Relaxed structures from a DFT study of V on Rh's site at the 1/2⟨110⟩ 60° dislocation in Rh (Fm-3m)

They can include metastable forms and reference structures, such as a clean host or a free molecule. Learned potentials proposed many of the starting structures, and made any amorphous part.

The defect in the dipole's cell (Rh629V), relaxed in PBEsol with the first 429 atoms held:
630
Lattice="40.6923 0 -0.6684 1.2043 26.2167 0.6924 0 0 8.0214" pbc="T T T"
Rh 19.523 1.009 -0.283
Rh 21.156 3.115 -0.21
Rh 19.806 7.525 -0.113
Rh 23.121 18.385 0.141
Rh 27.5 18.365 0.097
Rh 2.021 7.829 0.24
Rh 25.531 20.588 0.215
Rh 30.449 20.615 0.274
Rh 27.092 22.721 0.34
Rh 22.22 22.829 0.285
Rh 23.88 24.935 0.37
Rh 31.973 22.773 0.484
Rh 35.343 20.712 0.672
Rh 36.815 22.917 0.705
Rh 2.701 1.299 0.774
Rh 40.088 20.876 0.786
Rh 41.566 23.092 0.764
Rh 7.524 1.367 0.937
Rh 4.237 3.482 0.891
Rh 40.325 14.306 0.942
Rh 38.699 18.637 0.91
Rh 17.13 1.117 1.041
Rh 12.33 1.321 1.006
Rh 9.119 3.534 1.036
Rh 37.264 16.377 1.008
Rh 21.91 0.917 1.071
Rh 18.78 3.206 1.115
Rh 13.991 3.427 1.091
Rh 5.761 5.64 1.101
Rh 34.191 18.426 1.138
Rh 20.435 5.313 1.179
Rh 15.682 5.508 1.171
Rh 10.679 5.668 1.161
Rh 17.535 7.624 1.223
Rh 13.092 7.872 1.235
Rh 8.712 7.89 1.279
Rh 19.139 9.757 1.275
Rh 14.644 9.988 1.295
Rh 10.167 10.113 1.344
Rh 20.701 11.896 1.32
Rh 16.198 12.118 1.341
Rh 4.257 7.856 1.431
Rh 5.706 10.07 1.444
Rh 7.198 12.293 1.428
Rh 11.697 12.292 1.371
Rh 22.263 14.033 1.359
Rh 17.765 14.255 1.383
Rh 13.247 14.443 1.402
Rh 8.709 14.504 1.432
Rh 23.808 16.174 1.398
Rh 19.325 16.389 1.43
Rh 14.805 16.59 1.442
Rh 29.72 18.397 1.384
Rh 2.382 25.305 1.436
Rh 2.685 12.212 1.54
Rh 4.172 14.444 1.496
Rh 1.112 16.556 1.548
Rh 5.676 16.668 1.478
Rh 10.244 16.691 1.451
Rh 25.307 18.332 1.461
Rh 20.916 18.511 1.486
Rh 16.405 18.732 1.489
Rh 2.59 18.792 1.498
Rh 7.199 18.879 1.478
Rh 11.812 18.861 1.483
Rh 22.987 20.644 1.546
Rh 18.137 20.854 1.539
Rh 4.077 21.012 1.474
Rh 13.427 21.012 1.526
Rh 8.749 21.069 1.501
Rh 5.6 23.218 1.488
Rh 7.151 25.407 1.544
Rh 1.209 9.975 1.613
Rh 28.017 20.592 1.568
Rh 24.642 22.739 1.644
Rh 19.818 22.943 1.608
Rh 15.054 23.141 1.586
Rh 10.326 23.24 1.551
Rh 11.919 25.398 1.622
Rh 32.883 20.661 1.745
Rh 29.538 22.744 1.726
Rh 26.279 24.889 1.735
Rh 21.478 25.03 1.687
Rh 16.687 25.248 1.658
Rh 34.413 22.821 1.972
Rh 0.304 1.219 2.051
Rh 1.797 3.434 2.077
Rh 37.731 20.793 2.1
Rh 39.194 23.009 2.075
Rh 40.692 25.222 2.07
Rh 5.11 1.342 2.204
Rh 40.986 18.722 2.196
Rh 9.931 1.367 2.315
Rh 6.673 3.512 2.323
Rh 3.327 5.594 2.303
Rh 41.111 12.137 2.288
Rh 39.531 16.474 2.272
Rh 36.434 18.532 2.334
Rh 19.523 1.009 2.391
Rh 14.732 1.227 2.363
Rh 16.392 3.313 2.441
Rh 11.568 3.517 2.406
Rh 21.156 3.115 2.464
Rh 18.073 5.403 2.511
Rh 13.223 5.612 2.504
Rh 8.193 5.663 2.482
Rh 19.806 7.525 2.561
Rh 15.296 7.746 2.563
Rh 10.905 7.923 2.589
Rh 16.886 9.868 2.619
Rh 31.955 18.4 2.62
Rh 6.492 7.859 2.666
Rh 7.936 10.096 2.723
Rh 12.404 10.082 2.652
Rh 18.446 12.002 2.666
Rh 13.949 12.223 2.691
Rh 9.446 12.31 2.731
Rh 20.013 14.139 2.709
Rh 15.511 14.36 2.73
Rh 4.946 12.263 2.812
Rh 6.442 14.485 2.795
Rh 10.978 14.492 2.751
Rh 21.568 16.268 2.755
Rh 17.072 16.499 2.775
Rh 3.393 16.621 2.843
Rh 7.96 16.694 2.798
Rh 12.528 16.655 2.783
Rh 23.121 18.385 2.815
Rh 27.5 18.365 2.771
Rh 18.676 18.633 2.826
Rh 4.893 18.845 2.82
Rh 14.114 18.809 2.823
Rh 9.506 18.885 2.816
Rh 1.739 20.95 2.801
Rh 6.413 21.054 2.822
Rh 3.238 23.165 2.794
Rh 4.764 25.371 2.82
Rh 2.021 7.829 2.913
Rh 3.464 10.04 2.855
Rh 1.901 14.385 2.884
Rh 25.531 20.588 2.889
Rh 30.449 20.615 2.948
Rh 20.527 20.749 2.879
Rh 15.775 20.943 2.871
Rh 11.086 21.055 2.852
Rh 17.43 23.051 2.935
Rh 7.963 23.243 2.859
Rh 12.687 23.206 2.908
Rh 9.538 25.418 2.928
Rh 27.092 22.721 3.014
Rh 22.22 22.829 2.959
Rh 23.88 24.935 3.044
Rh 19.08 25.14 3.009
Rh 14.3 25.339 2.979
Rh 31.973 22.773 3.157
Rh 35.343 20.712 3.346
Rh 2.701 1.299 3.447
Rh 36.815 22.917 3.379
Rh 41.566 23.092 3.438
Rh 40.088 20.876 3.459
Rh 7.524 1.367 3.611
Rh 4.237 3.482 3.565
Rh 40.325 14.306 3.616
Rh 38.699 18.637 3.584
Rh 21.91 0.917 3.744
Rh 17.13 1.117 3.714
Rh 12.33 1.321 3.679
Rh 9.119 3.534 3.71
Rh 37.264 16.377 3.682
Rh 18.78 3.206 3.788
Rh 13.991 3.427 3.765
Rh 15.682 5.508 3.845
Rh 5.761 5.64 3.775
Rh 10.679 5.668 3.835
Rh 34.191 18.426 3.811
Rh 20.435 5.313 3.852
Rh 17.535 7.624 3.897
Rh 13.092 7.872 3.909
Rh 19.139 9.757 3.949
Rh 8.712 7.89 3.953
Rh 14.644 9.988 3.969
Rh 10.167 10.113 4.018
Rh 20.7 11.896 3.994
Rh 16.198 12.118 4.015
Rh 11.697 12.292 4.044
Rh 22.263 14.033 4.033
Rh 4.257 7.856 4.105
Rh 5.706 10.07 4.117
Rh 7.198 12.293 4.102
Rh 17.765 14.255 4.057
Rh 13.247 14.443 4.076
Rh 8.709 14.504 4.106
Rh 23.808 16.174 4.072
Rh 19.325 16.389 4.104
Rh 14.805 16.59 4.116
Rh 10.244 16.691 4.125
Rh 25.307 18.332 4.135
Rh 29.72 18.397 4.058
Rh 4.077 21.012 4.148
Rh 2.382 25.305 4.11
Rh 2.685 12.212 4.213
Rh 4.172 14.444 4.17
Rh 1.112 16.556 4.222
Rh 5.676 16.668 4.152
Rh 20.916 18.511 4.16
Rh 16.405 18.732 4.162
Rh 2.59 18.792 4.172
Rh 7.199 18.879 4.152
Rh 11.812 18.861 4.156
Rh 22.987 20.644 4.22
Rh 28.017 20.592 4.242
Rh 18.137 20.854 4.213
Rh 13.427 21.012 4.2
Rh 8.749 21.069 4.175
Rh 5.6 23.218 4.161
Rh 10.326 23.24 4.225
Rh 7.151 25.407 4.217
Rh 1.209 9.975 4.286
Rh 24.642 22.739 4.318
Rh 19.818 22.943 4.282
Rh 15.054 23.141 4.26
Rh 16.687 25.248 4.332
Rh 11.919 25.398 4.295
Rh 32.883 20.661 4.419
Rh 29.538 22.744 4.4
Rh 26.279 24.889 4.408
Rh 21.478 25.03 4.36
Rh 34.413 22.821 4.646
Rh 0.304 1.219 4.725
Rh 39.194 23.009 4.749
Rh 40.692 25.222 4.744
Rh 1.797 3.434 4.751
Rh 37.731 20.793 4.774
Rh 5.11 1.342 4.877
Rh 39.531 16.474 4.946
Rh 40.986 18.722 4.87
Rh 14.732 1.227 5.036
Rh 9.931 1.367 4.989
Rh 6.672 3.512 4.996
Rh 3.327 5.594 4.977
Rh 41.111 12.137 4.962
Rh 36.434 18.532 5.008
Rh 19.523 1.009 5.065
Rh 21.156 3.115 5.138
Rh 16.392 3.313 5.115
Rh 11.568 3.517 5.079
Rh 18.073 5.403 5.184
Rh 13.223 5.612 5.177
Rh 8.193 5.663 5.156
Rh 19.806 7.525 5.234
Rh 15.296 7.746 5.237
Rh 6.492 7.859 5.34
Rh 10.905 7.923 5.263
Rh 16.886 9.868 5.293
Rh 12.404 10.082 5.325
Rh 18.446 12.002 5.34
Rh 31.955 18.4 5.294
Rh 7.936 10.096 5.397
Rh 13.949 12.223 5.365
Rh 9.446 12.31 5.404
Rh 20.013 14.139 5.382
Rh 15.511 14.36 5.403
Rh 10.978 14.492 5.425
Rh 21.568 16.268 5.429
Rh 17.072 16.499 5.448
Rh 27.5 18.365 5.445
Rh 3.464 10.04 5.529
Rh 4.946 12.263 5.486
Rh 6.442 14.485 5.469
Rh 3.393 16.621 5.517
Rh 7.96 16.694 5.472
Rh 12.528 16.655 5.456
Rh 23.121 18.385 5.488
Rh 18.676 18.633 5.5
Rh 4.893 18.845 5.494
Rh 14.114 18.809 5.497
Rh 9.506 18.885 5.49
Rh 1.739 20.95 5.475
Rh 15.775 20.943 5.544
Rh 6.413 21.054 5.496
Rh 11.086 21.055 5.526
Rh 3.238 23.165 5.468
Rh 7.963 23.243 5.533
Rh 4.764 25.371 5.494
Rh 2.021 7.829 5.587
Rh 1.901 14.385 5.557
Rh 25.531 20.588 5.563
Rh 30.449 20.615 5.622
Rh 20.527 20.749 5.552
Rh 22.22 22.829 5.633
Rh 17.43 23.051 5.608
Rh 12.687 23.206 5.582
Rh 9.538 25.418 5.602
Rh 27.091 22.721 5.688
Rh 23.88 24.935 5.718
Rh 19.08 25.14 5.682
Rh 14.3 25.339 5.653
Rh 31.973 22.773 5.831
Rh 35.343 20.712 6.02
Rh 2.701 1.299 6.121
Rh 40.088 20.876 6.133
Rh 36.815 22.917 6.052
Rh 41.566 23.092 6.112
Rh 4.237 3.482 6.239
Rh 7.524 1.367 6.284
Rh 40.325 14.306 6.29
Rh 38.699 18.637 6.258
Rh 21.91 0.917 6.418
Rh 17.13 1.117 6.388
Rh 12.33 1.321 6.353
Rh 13.991 3.427 6.438
Rh 9.119 3.534 6.383
Rh 5.761 5.64 6.449
Rh 37.264 16.377 6.356
Rh 18.78 3.206 6.462
Rh 20.435 5.313 6.526
Rh 15.682 5.508 6.518
Rh 10.679 5.668 6.509
Rh 34.191 18.426 6.485
Rh 17.535 7.624 6.571
Rh 8.712 7.89 6.627
Rh 13.092 7.872 6.583
Rh 19.139 9.757 6.622
Rh 14.644 9.988 6.643
Rh 10.167 10.113 6.691
Rh 20.701 11.896 6.667
Rh 16.198 12.118 6.689
Rh 11.697 12.292 6.718
Rh 22.263 14.033 6.706
Rh 17.765 14.255 6.731
Rh 23.808 16.174 6.746
Rh 29.72 18.397 6.731
Rh 4.257 7.856 6.778
Rh 5.706 10.071 6.791
Rh 7.198 12.293 6.775
Rh 4.172 14.444 6.843
Rh 13.247 14.443 6.75
Rh 8.709 14.504 6.78
Rh 19.325 16.389 6.778
Rh 14.805 16.59 6.79
Rh 5.676 16.668 6.826
Rh 10.244 16.691 6.799
Rh 25.307 18.332 6.808
Rh 20.916 18.511 6.834
Rh 16.405 18.732 6.836
Rh 2.59 18.792 6.846
Rh 7.199 18.879 6.826
Rh 11.812 18.861 6.83
Rh 4.077 21.012 6.821
Rh 8.749 21.069 6.848
Rh 5.6 23.218 6.835
Rh 2.382 25.305 6.784
Rh 2.685 12.212 6.887
Rh 1.112 16.556 6.895
Rh 22.987 20.644 6.893
Rh 28.017 20.592 6.915
Rh 18.137 20.854 6.886
Rh 13.427 21.012 6.874
Rh 15.054 23.141 6.934
Rh 10.326 23.24 6.898
Rh 7.151 25.407 6.891
Rh 1.209 9.975 6.96
Rh 24.642 22.739 6.991
Rh 19.818 22.943 6.956
Rh 21.478 25.03 7.035
Rh 16.687 25.248 7.006
Rh 11.919 25.398 6.969
Rh 32.883 20.661 7.092
Rh 29.538 22.743 7.074
Rh 26.279 24.889 7.082
Rh 34.413 22.821 7.319
Rh 0.304 1.219 7.398
Rh 1.797 3.434 7.424
Rh 37.731 20.793 7.447
Rh 39.194 23.009 7.422
Rh 40.692 25.222 7.417
Rh 40.986 18.722 7.544
Rh 5.11 1.342 7.551
Rh 41.111 12.137 7.635
Rh 39.531 16.474 7.62
Rh 14.732 1.227 7.71
Rh 9.931 1.367 7.662
Rh 6.672 3.512 7.67
Rh 3.327 5.594 7.651
Rh 36.434 18.532 7.681
Rh 16.392 3.313 7.788
Rh 11.568 3.517 7.753
Rh 8.193 5.663 7.829
Rh 18.073 5.403 7.858
Rh 13.223 5.612 7.851
Rh 15.296 7.746 7.911
Rh 10.905 7.924 7.936
Rh 6.492 7.859 8.014
Rh 16.886 9.868 7.967
Rh 12.404 10.082 7.999
Rh 18.446 12.002 8.014
Rh 13.949 12.223 8.038
Rh 31.955 18.4 7.967
Rh 7.936 10.096 8.07
Rh 9.446 12.31 8.078
Rh 20.013 14.139 8.057
Rh 15.511 14.36 8.078
Rh 6.442 14.485 8.143
Rh 10.978 14.492 8.1
Rh 21.568 16.268 8.102
Rh 17.072 16.499 8.123
Rh 7.96 16.694 8.146
Rh 12.528 16.655 8.131
Rh 1.739 20.95 8.149
Rh 3.238 23.165 8.142
Rh 3.464 10.04 8.202
Rh 4.946 12.263 8.16
Rh 1.901 14.385 8.232
Rh 3.393 16.621 8.191
Rh 18.676 18.633 8.174
Rh 4.893 18.845 8.168
Rh 14.114 18.809 8.171
Rh 9.506 18.885 8.164
Rh 20.527 20.749 8.227
Rh 15.775 20.943 8.219
Rh 6.413 21.054 8.171
Rh 11.086 21.055 8.2
Rh 7.963 23.243 8.207
Rh 4.764 25.371 8.168
Rh 17.43 23.051 8.283
Rh 12.687 23.206 8.256
Rh 14.3 25.339 8.327
Rh 9.538 25.418 8.276
Rh 19.08 25.14 8.357
Rh 39.639 9.878 -0.3
Rh 29.06 0.848 -0.169
Rh 24.29 0.858 -0.246
Rh 25.884 3.016 -0.176
Rh 22.784 5.243 -0.15
Rh 38.205 7.618 -0.201
Rh 35.094 9.695 -0.17
Rh 36.58 11.948 -0.235
Rh 33.525 14.043 -0.164
Rh 33.828 0.949 -0.059
Rh 30.611 3.042 -0.11
Rh 35.332 3.165 -0.058
Rh 27.467 5.19 -0.123
Rh 32.125 5.266 -0.082
Rh 36.811 5.381 -0.08
Rh 24.398 7.395 -0.105
Rh 29.037 7.378 -0.084
Rh 33.598 7.461 -0.105
Rh 25.97 9.562 -0.076
Rh 30.54 9.563 -0.088
Rh 21.407 9.666 -0.066
Rh 27.505 11.748 -0.057
Rh 32.038 11.803 -0.117
Rh 38.6 1.124 0.006
Rh 40.088 3.337 0.003
Rh 22.964 11.813 -0.026
Rh 24.514 13.964 0.006
Rh 29.014 13.962 -0.05
Rh 26.046 16.141 0.032
Rh 28.685 24.888 0.438
Rh 33.508 24.955 0.602
Rh 0.866 5.543 0.702
Rh 38.301 25.131 0.701
Rh 40.47 7.723 1.048
Rh 38.845 12.043 1.031
Rh 26.673 0.838 1.121
Rh 23.524 3.05 1.141
Rh 37.37 9.779 1.11
Rh 35.792 14.117 1.095
Rh 31.446 0.888 1.228
Rh 28.237 3.001 1.189
Rh 25.129 5.202 1.197
Rh 29.818 5.226 1.228
Rh 34.469 5.307 1.248
Rh 22.097 7.447 1.226
Rh 26.709 7.37 1.234
V 31.317 7.409 1.229
Rh 35.914 7.534 1.185
Rh 32.803 9.609 1.207
Rh 34.317 11.883 1.165
Rh 31.267 13.986 1.238
Rh 32.747 16.214 1.196
Rh 36.211 1.034 1.311
Rh 32.969 3.094 1.255
Rh 37.707 3.247 1.305
Rh 39.171 5.462 1.281
Rh 23.684 9.601 1.267
Rh 28.252 9.56 1.251
Rh 25.234 11.763 1.298
Rh 29.771 11.765 1.255
Rh 26.765 13.944 1.32
Rh 28.276 16.16 1.327
Rh 31.099 24.913 1.846
Rh 35.905 25.035 1.998
Rh 24.29 0.858 2.428
Rh 39.639 9.878 2.373
Rh 36.58 11.947 2.441
Rh 38.059 14.212 2.351
Rh 35.003 16.279 2.438
Rh 29.06 0.848 2.506
Rh 25.884 3.016 2.499
Rh 22.784 5.243 2.523
Rh 27.467 5.19 2.547
Rh 33.595 7.462 2.535
Rh 38.204 7.618 2.47
Rh 35.094 9.696 2.5
Rh 33.525 14.043 2.512
Rh 33.828 0.949 2.611
Rh 30.611 3.042 2.56
Rh 35.333 3.165 2.616
Rh 32.125 5.265 2.559
Rh 36.811 5.381 2.595
Rh 24.398 7.395 2.565
Rh 29.036 7.377 2.555
Rh 25.97 9.562 2.598
Rh 30.542 9.561 2.553
Rh 21.407 9.666 2.607
Rh 27.505 11.748 2.617
Rh 22.964 11.813 2.647
Rh 32.038 11.804 2.552
Rh 29.014 13.962 2.621
Rh 30.507 16.184 2.606
Rh 38.6 1.124 2.68
Rh 40.088 3.338 2.676
Rh 24.514 13.964 2.679
Rh 26.045 16.141 2.706
Rh 28.686 24.888 3.112
Rh 33.508 24.955 3.275
Rh 0.866 5.544 3.376
Rh 38.301 25.131 3.374
Rh 40.468 7.723 3.724
Rh 38.846 12.044 3.705
Rh 26.673 0.838 3.795
Rh 23.522 3.049 3.815
Rh 37.373 9.781 3.782
Rh 34.308 11.866 3.838
Rh 35.793 14.116 3.769
Rh 31.445 0.884 3.902
Rh 28.249 3.016 3.862
Rh 32.978 3.08 3.936
Rh 25.124 5.2 3.87
Rh 29.802 5.207 3.901
Rh 34.464 5.308 3.923
Rh 22.099 7.447 3.901
Rh 26.694 7.371 3.914
Rh 31.318 7.41 3.859
Rh 35.927 7.532 3.863
Rh 23.684 9.601 3.94
Rh 28.257 9.557 3.926
Rh 32.814 9.628 3.88
Rh 29.766 11.781 3.935
Rh 31.267 13.992 3.911
Rh 32.747 16.215 3.869
Rh 36.212 1.033 3.984
Rh 37.708 3.246 3.978
Rh 39.172 5.461 3.954
Rh 25.234 11.763 3.971
Rh 26.765 13.944 3.993
Rh 28.276 16.157 4.001
Rh 31.099 24.912 4.519
Rh 35.904 25.037 4.674
Rh 39.64 9.879 5.047
Rh 38.058 14.211 5.025
Rh 24.291 0.858 5.101
Rh 38.203 7.617 5.145
Rh 36.578 11.948 5.114
Rh 35.003 16.279 5.112
Rh 29.059 0.85 5.179
Rh 25.885 3.017 5.172
Rh 30.614 3.042 5.236
Rh 22.783 5.243 5.197
Rh 27.466 5.192 5.223
Rh 32.133 5.249 5.249
Rh 24.4 7.395 5.241
Rh 29.018 7.379 5.245
Rh 33.614 7.461 5.226
Rh 30.535 9.581 5.244
Rh 35.095 9.693 5.176
Rh 32.036 11.805 5.228
Rh 33.526 14.041 5.184
Rh 33.828 0.951 5.287
Rh 35.339 3.164 5.29
Rh 36.815 5.377 5.269
Rh 25.968 9.566 5.272
Rh 21.406 9.667 5.281
Rh 27.501 11.749 5.291
Rh 22.964 11.813 5.321
Rh 29.014 13.962 5.296
Rh 30.507 16.186 5.28
Rh 38.601 1.124 5.354
Rh 40.088 3.338 5.35
Rh 24.514 13.964 5.353
Rh 26.045 16.142 5.38
Rh 28.685 24.888 5.786
Rh 33.508 24.955 5.949
Rh 0.868 5.543 6.05
Rh 38.303 25.131 6.048
Rh 40.467 7.723 6.395
Rh 38.845 12.044 6.378
Rh 35.792 14.117 6.442
Rh 26.673 0.838 6.468
Rh 23.522 3.049 6.489
Rh 28.25 3.016 6.54
Rh 25.124 5.2 6.545
Rh 35.928 7.533 6.525
Rh 37.373 9.782 6.457
Rh 34.308 11.867 6.516
Rh 32.748 16.215 6.543
Rh 31.445 0.884 6.577
Rh 32.977 3.081 6.597
Rh 29.801 5.207 6.575
Rh 34.465 5.31 6.593
Rh 39.173 5.461 6.629
Rh 22.099 7.447 6.572
Rh 26.695 7.371 6.576
Rh 31.317 7.409 6.622
Rh 23.684 9.601 6.615
Rh 28.257 9.557 6.597
Rh 32.814 9.628 6.555
Rh 25.234 11.763 6.647
Rh 29.767 11.781 6.597
Rh 31.267 13.992 6.586
Rh 36.212 1.033 6.659
Rh 37.708 3.246 6.654
Rh 26.765 13.944 6.668
Rh 28.276 16.157 6.674
Rh 31.099 24.912 7.193
Rh 35.904 25.037 7.344
Rh 38.059 14.212 7.699
Rh 35.003 16.28 7.785
Rh 30.507 16.184 7.955

The defect in the perfect supercell (Rh242V), relaxed in PBEsol with the first 39 atoms held:
243
Lattice="20.8401 0 1.3369 11.5778 19.6482 1.3369 0 0 8.0214" pbc="T T T"
Rh 6.947 6.549 1.337
Rh 8.49 8.733 1.337
Rh 7.719 4.366 2.674
Rh 9.262 6.549 2.674
Rh 6.175 8.733 2.674
Rh 10.806 8.733 2.674
Rh 24.699 8.733 2.674
Rh 16.981 10.916 2.674
Rh 21.612 10.916 2.674
Rh 18.525 13.099 2.674
Rh 20.068 15.282 2.674
Rh 6.947 6.549 4.011
Rh 8.49 8.733 4.011
Rh 19.296 10.916 4.011
Rh 20.84 13.099 4.011
Rh 7.719 4.366 5.348
Rh 9.262 6.549 5.348
Rh 6.175 8.733 5.348
Rh 10.806 8.733 5.348
Rh 24.699 8.733 5.348
Rh 16.981 10.916 5.348
Rh 21.612 10.916 5.348
Rh 18.525 13.099 5.348
Rh 20.068 15.282 5.348
Rh 6.947 6.549 6.685
Rh 8.49 8.733 6.685
Rh 19.296 10.916 6.685
Rh 20.84 13.099 6.685
Rh 7.719 4.366 8.021
Rh 9.262 6.549 8.021
Rh 6.175 8.733 8.021
Rh 10.806 8.733 8.021
Rh 24.699 8.733 8.021
Rh 16.981 10.916 8.021
Rh 21.612 10.916 8.021
Rh 18.525 13.099 8.021
Rh 20.068 15.282 8.021
Rh 19.296 10.916 9.358
Rh 20.84 13.099 9.358
Rh 2.326 0 1.343
Rh 6.944 0 1.338
Rh 11.577 -0.001 1.336
Rh 16.231 0.001 1.321
Rh 3.86 2.184 1.336
Rh 8.491 2.182 1.337
Rh 13.125 2.181 1.337
Rh 17.759 2.16 1.321
Rh 5.404 4.367 1.337
Rh 10.034 4.366 1.337
Rh 14.669 4.363 1.337
Rh 11.578 6.549 1.337
Rh 16.209 6.55 1.335
Rh 13.122 8.732 1.337
Rh 10.034 10.916 1.337
Rh 14.665 10.917 1.337
Rh 11.578 13.098 1.336
Rh 13.118 15.285 1.338
Rh 18.526 0.001 2.627
Rh 4.631 0 2.674
Rh 9.263 -0.001 2.675
Rh 13.882 0 2.68
Rh 1.541 2.178 2.673
Rh 6.176 2.185 2.673
Rh 10.806 2.184 2.673
Rh 15.443 2.178 2.675
Rh 20.065 2.178 2.673
Rh 3.087 4.366 2.674
Rh 12.35 4.367 2.673
Rh 16.976 4.377 2.68
Rh 21.61 4.363 2.672
Rh 4.631 6.55 2.674
Rh 13.892 6.549 2.673
Rh 18.525 6.55 2.673
Rh 23.155 6.549 2.674
Rh 15.438 8.731 2.675
Rh 20.069 8.733 2.674
Rh 7.718 10.915 2.674
Rh 12.349 10.918 2.675
Rh 26.243 10.915 2.674
Rh 9.261 13.099 2.673
Rh 13.894 13.099 2.673
Rh 23.155 13.099 2.674
Rh 27.788 13.099 2.675
Rh 10.81 15.272 2.68
Rh 15.437 15.282 2.673
Rh 24.699 15.283 2.675
Rh 29.332 15.288 2.673
Rh 12.343 17.469 2.676
Rh 16.981 17.465 2.674
Rh 21.612 17.465 2.674
Rh 26.248 17.469 2.673
Rh 30.866 17.487 2.659
Rh 2.328 0 4.004
Rh 6.946 0.001 4.01
Rh 11.579 0 4.01
Rh 16.215 0.002 4.01
Rh 20.834 -0.001 4.011
Rh 3.859 2.185 4.011
Rh 8.491 2.183 4.011
Rh 13.123 2.186 4.01
Rh 17.753 2.177 4.011
Rh 5.404 4.367 4.011
Rh 10.035 4.367 4.011
Rh 14.663 4.365 4.011
Rh 19.293 4.361 4.01
Rh 16.209 6.549 4.011
Rh 20.84 6.549 4.01
Rh 11.577 6.551 4.011
Rh 13.121 8.734 4.011
Rh 17.754 8.733 4.011
Rh 22.384 8.733 4.011
Rh 10.033 10.915 4.011
Rh 14.666 10.915 4.011
Rh 23.928 10.916 4.011
Rh 11.578 13.1 4.011
Rh 16.209 13.098 4.011
Rh 25.472 13.1 4.011
Rh 13.124 15.283 4.011
Rh 17.752 15.281 4.011
Rh 22.383 15.282 4.011
Rh 27.017 15.286 4.009
Rh 14.665 17.463 4.011
Rh 19.296 17.465 4.011
Rh 23.928 17.464 4.011
Rh 28.562 17.471 4.012
Rh 4.632 0.001 5.349
Rh 9.265 0 5.347
Rh 13.883 0 5.342
Rh 1.539 2.18 5.349
Rh 6.175 2.184 5.348
Rh 10.806 2.184 5.348
Rh 15.444 2.179 5.346
Rh 20.065 2.177 5.346
Rh 3.088 4.366 5.347
Rh 12.35 4.366 5.348
Rh 16.977 4.377 5.341
Rh 21.61 4.363 5.349
Rh 13.893 6.55 5.348
Rh 18.526 6.55 5.348
Rh 23.155 6.549 5.347
Rh 4.632 6.55 5.347
Rh 15.438 8.731 5.346
Rh 20.069 8.733 5.348
Rh 7.718 10.916 5.348
Rh 12.349 10.918 5.347
Rh 26.243 10.916 5.348
Rh 9.262 13.099 5.349
Rh 13.895 13.099 5.348
Rh 23.156 13.099 5.348
Rh 27.787 13.1 5.348
Rh 10.811 15.272 5.342
Rh 15.437 15.282 5.349
Rh 24.7 15.283 5.348
Rh 29.334 15.287 5.348
Rh 12.344 17.471 5.346
Rh 16.981 17.465 5.348
Rh 21.611 17.464 5.348
Rh 26.247 17.47 5.348
Rh 30.874 17.472 5.348
Rh 18.524 -0.001 5.394
Rh 2.312 0.001 6.684
Rh 6.946 0 6.685
Rh 11.578 0 6.686
Rh 16.232 0.001 6.701
Rh 20.818 -0.001 6.701
Rh 3.855 2.183 6.684
Rh 8.491 2.182 6.684
Rh 13.126 2.181 6.684
Rh 17.761 2.161 6.699
Rh 5.403 4.366 6.684
Rh 10.034 4.366 6.685
Rh 14.669 4.364 6.684
Rh 19.296 4.36 6.686
Rh 11.578 6.549 6.685
Rh 20.839 6.55 6.684
Rh 16.209 6.55 6.686
Rh 13.123 8.732 6.685
Rh 17.753 8.733 6.685
Rh 22.384 8.733 6.684
Rh 10.033 10.916 6.685
Rh 14.665 10.917 6.685
Rh 23.928 10.916 6.685
Rh 11.578 13.099 6.686
Rh 16.209 13.099 6.685
Rh 25.472 13.1 6.684
Rh 13.118 15.285 6.684
Rh 17.753 15.282 6.685
Rh 22.383 15.281 6.685
Rh 27.017 15.286 6.687
Rh 14.662 17.468 6.685
Rh 19.296 17.466 6.685
Rh 23.927 17.464 6.685
Rh 28.562 17.471 6.686
Rh 4.631 0 8.02
Rh 9.263 0 8.021
Rh 13.897 0 8.022
V 18.525 -0.001 8.021
Rh 1.54 2.181 8.019
Rh 6.175 2.184 8.021
Rh 10.807 2.183 8.021
Rh 15.44 2.182 8.021
Rh 20.051 2.158 8.02
Rh 3.088 4.366 8.022
Rh 12.351 4.365 8.021
Rh 16.983 4.363 8.021
Rh 21.62 4.378 8.021
Rh 13.894 6.548 8.021
Rh 18.525 6.545 8.021
Rh 23.156 6.549 8.021
Rh 4.632 6.55 8.021
Rh 15.438 8.733 8.021
Rh 20.068 8.732 8.021
Rh 7.719 10.916 8.022
Rh 12.349 10.916 8.021
Rh 26.244 10.917 8.021
Rh 9.262 13.104 8.022
Rh 13.893 13.101 8.022
Rh 23.155 13.099 8.021
Rh 27.788 13.099 8.021
Rh 10.804 15.286 8.022
Rh 15.436 15.283 8.022
Rh 24.699 15.283 8.021
Rh 29.332 15.288 8.023
Rh 12.347 17.466 8.022
Rh 16.98 17.465 8.022
Rh 21.612 17.465 8.022
Rh 26.247 17.468 8.024
Rh 30.868 17.488 8.037
Rh 20.817 0 9.342
Rh 19.295 4.361 9.357
Rh 20.839 6.55 9.359
Rh 17.753 8.733 9.358
Rh 22.383 8.733 9.358
Rh 23.929 10.918 9.358
Rh 16.209 13.099 9.358
Rh 25.472 13.1 9.359
Rh 17.753 15.282 9.358
Rh 22.384 15.282 9.358
Rh 27.007 15.271 9.359
Rh 14.661 17.468 9.359
Rh 19.296 17.466 9.359
Rh 23.932 17.466 9.359
Rh 28.576 17.491 9.36
